Relaxed crystal structures

CaBi6V4O20 (P-1), relaxed in r2SCAN+U:
{"group": "P-1", "cell": {"a": 7.067, "b": 7.883, "c": 9.444, "alpha": 106.35, "beta": 94.38, "gamma": 112.88}, "sites": [["Ca", "1a", 0, 0, 0], ["Bi", "2i", 0.1976, 0.7116, 0.6713], ["Bi", "2i", 0.3491, 0.1334, 0.5215], ["Bi", "2i", 0.4207, 0.7896, 0.0698], ["V", "2i", 0.0552, 0.2705, 0.7635], ["V", "2i", 0.3364, 0.3845, 0.2544], ["O", "2i", 0.0616, 0.8058, 0.4215], ["O", "2i", 0.0962, 0.224, 0.2651], ["O", "2i", 0.1179, 0.8352, 0.1338], ["O", "2i", 0.1652, 0.5234, 0.8348], ["O", "2i", 0.2464, 0.1884, 0.7595], ["O", "2i", 0.3367, 0.9095, 0.8938], ["O", "2i", 0.3448, 0.2923, 0.0696], ["O", "2i", 0.3562, 0.6188, 0.3081], ["O", "2i", 0.449, 0.9653, 0.6287], ["O", "2i", 0.4671, 0.6223, 0.6331]]}

Rb2Tl2V2O7 (P-3m1), relaxed in r2SCAN+U:
{"group": "P-3m1", "cell": {"a": 5.963, "c": 7.928}, "sites": [["Rb", "2d", "1/3", "2/3", 0.4121], ["Tl", "2d", "1/3", "2/3", 0.9099], ["V", "2c", 0, 0, 0.2272], ["O", "1a", 0, 0, 0], ["O", "6i", 0.1551, 0.8449, 0.705]]}

Mg8V5O16 (P-1), relaxed in r2SCAN+U:
{"group": "P-1", "cell": {"a": 5.936, "b": 5.962, "c": 10.269, "alpha": 71.82, "beta": 72.61, "gamma": 59.95}, "sites": [["V", "1a", 0, 0, 0], ["V", "1h", 0.5, 0.5, 0.5], ["V", "1g", 0, 0.5, 0.5], ["V", "2i", 0.7616, 0.747, 0.2451], ["Mg", "1e", 0.5, 0.5, 0], ["Mg", "1d", 0.5, 0, 0], ["Mg", "1c", 0, 0.5, 0], ["Mg", "1f", 0.5, 0, 0.5], ["Mg", "2i", 0.7688, 0.2397, 0.2576], ["Mg", "2i", 0.252, 0.753, 0.253], ["O", "2i", 0.1193, 0.1132, 0.1177], ["O", "2i", 0.6467, 0.1103, 0.1216], ["O", "2i", 0.1187, 0.6373, 0.1222], ["O", "2i", 0.6284, 0.6201, 0.1244], ["O", "2i", 0.3885, 0.3803, 0.3837], ["O", "2i", 0.8532, 0.4031, 0.3806], ["O", "2i", 0.4163, 0.8262, 0.3776], ["O", "2i", 0.8759, 0.8587, 0.3729]]}
